Relaxed structures from a DFT study of atomic P adsorbed on Ru(10-15)

They can include metastable forms and reference structures, such as a clean host or a free molecule. Learned potentials proposed many of the starting structures, and made any amorphous part.

A slab (PRu80), relaxed in rev-vdW-DF2 with the first 40 atoms held:
81
Lattice="12.5651 0 0 -1.1695 10.7792 0 0 0 20" pbc="T T F"
Ru 6.883 0.747 6
Ru 6.591 3.442 6
Ru 6.299 6.136 6
Ru 6.006 8.831 6
Ru 0.308 0.034 6.134
Ru 0.016 2.728 6.134
Ru -0.276 5.423 6.134
Ru -0.569 8.118 6.134
Ru 4.544 1.856 6.803
Ru 4.252 4.551 6.803
Ru 3.96 7.246 6.803
Ru 3.667 9.941 6.803
Ru 10.535 1.143 6.937
Ru 10.242 3.838 6.937
Ru 9.95 6.533 6.937
Ru 9.657 9.227 6.937
Ru 2.498 0.271 7.607
Ru 2.205 2.966 7.607
Ru 1.913 5.661 7.607
Ru 1.621 8.355 7.607
Ru 8.196 2.252 7.741
Ru 7.903 4.947 7.741
Ru 7.611 7.642 7.741
Ru 7.318 10.337 7.741
Ru 0.159 1.381 8.411
Ru -0.134 4.075 8.411
Ru -0.426 6.77 8.411
Ru -0.718 9.465 8.411
Ru 6.149 0.667 8.544
Ru 5.857 3.362 8.544
Ru 5.564 6.057 8.544
Ru 5.272 8.752 8.544
Ru 10.385 2.49 9.214
Ru 10.092 5.185 9.214
Ru 9.8 7.88 9.214
Ru 9.508 10.574 9.214
Ru 3.81 1.777 9.348
Ru 3.518 4.471 9.348
Ru 3.225 7.166 9.348
Ru 2.933 9.861 9.348
Ru 8.33 0.916 9.999
Ru 8.056 3.6 10.007
Ru 7.747 6.282 10
Ru 7.454 8.989 10.002
Ru 1.768 0.192 10.121
Ru 1.473 2.888 10.112
Ru 1.184 5.578 10.113
Ru 0.891 8.275 10.123
Ru 5.997 2.019 10.799
Ru 5.706 4.705 10.801
Ru 5.426 7.416 10.811
Ru 5.135 10.091 10.81
Ru 11.977 1.292 10.947
Ru 11.675 3.993 10.94
Ru 11.39 6.697 10.947
Ru 11.098 9.384 10.943
Ru 3.631 3.122 11.645
Ru 3.049 8.514 11.648
Ru 3.927 0.419 11.655
Ru 9.624 2.41 11.736
Ru 9.331 5.099 11.735
Ru 3.343 5.817 11.652
Ru 9.062 7.75 11.699
Ru 8.759 10.543 11.698
Ru 1.595 1.542 12.328
Ru 1.276 4.23 12.326
Ru 1.01 6.913 12.328
Ru 0.683 9.619 12.344
Ru 7.53 0.844 12.475
Ru 7.266 3.516 12.472
Ru 6.949 6.183 12.475
Ru 6.706 8.909 12.565
Ru 11.898 2.662 13.089
Ru 11.605 5.342 13.089
Ru 11.279 8.043 13.117
Ru 10.987 10.732 13.118
Ru 5.308 1.941 13.232
Ru 5.019 4.634 13.235
Ru 4.734 7.327 13.236
Ru 4.442 10.029 13.236
P 9.11 9.168 13.599

A slab (PRu80), relaxed in rev-vdW-DF2 with the first 40 atoms held:
81
Lattice="12.5651 0 0 -1.1695 10.7792 0 0 0 20" pbc="T T F"
Ru 6.883 0.747 6
Ru 6.591 3.442 6
Ru 6.299 6.136 6
Ru 6.006 8.831 6
Ru 0.308 0.034 6.134
Ru 0.016 2.728 6.134
Ru -0.276 5.423 6.134
Ru -0.569 8.118 6.134
Ru 4.544 1.856 6.803
Ru 4.252 4.551 6.803
Ru 3.96 7.246 6.803
Ru 3.667 9.941 6.803
Ru 10.535 1.143 6.937
Ru 10.242 3.838 6.937
Ru 9.95 6.533 6.937
Ru 9.657 9.227 6.937
Ru 2.498 0.271 7.607
Ru 2.205 2.966 7.607
Ru 1.913 5.661 7.607
Ru 1.621 8.355 7.607
Ru 8.196 2.252 7.741
Ru 7.903 4.947 7.741
Ru 7.611 7.642 7.741
Ru 7.318 10.337 7.741
Ru 0.159 1.381 8.411
Ru -0.134 4.075 8.411
Ru -0.426 6.77 8.411
Ru -0.718 9.465 8.411
Ru 6.149 0.667 8.544
Ru 5.857 3.362 8.544
Ru 5.564 6.057 8.544
Ru 5.272 8.752 8.544
Ru 10.385 2.49 9.214
Ru 10.092 5.185 9.214
Ru 9.8 7.88 9.214
Ru 9.508 10.574 9.214
Ru 3.81 1.777 9.348
Ru 3.518 4.471 9.348
Ru 3.225 7.166 9.348
Ru 2.933 9.861 9.348
Ru 8.351 0.905 10.008
Ru 8.055 3.6 10.01
Ru 7.766 6.298 10.008
Ru 7.463 8.989 10.024
Ru 1.768 0.189 10.129
Ru 1.478 2.887 10.119
Ru 1.183 5.583 10.129
Ru 0.879 8.276 10.118
Ru 6.003 2.012 10.795
Ru 5.711 4.714 10.795
Ru 5.409 7.392 10.81
Ru 5.113 10.11 10.81
Ru 11.964 1.296 10.936
Ru 11.672 3.996 10.936
Ru 11.385 6.691 10.938
Ru 11.096 9.382 10.936
Ru 3.103 8.516 11.532
Ru 3.92 0.443 11.63
Ru 3.636 3.121 11.646
Ru 3.338 5.797 11.63
Ru 9.626 2.407 11.746
Ru 9.336 5.102 11.747
Ru 8.747 10.495 11.75
Ru 9.035 7.796 11.758
Ru 1.572 1.543 12.33
Ru 1.283 4.22 12.33
Ru 1.006 6.903 12.397
Ru 0.711 9.641 12.399
Ru 7.561 0.826 12.472
Ru 7.252 3.515 12.473
Ru 6.977 6.206 12.473
Ru 6.642 8.899 12.496
Ru 11.888 2.655 13.081
Ru 11.601 5.347 13.082
Ru 11.233 8.037 13.088
Ru 11.014 10.74 13.08
Ru 5.32 1.941 13.226
Ru 5.027 4.634 13.227
Ru 4.687 7.322 13.265
Ru 4.393 10.022 13.266
P 2.452 8.444 13.746
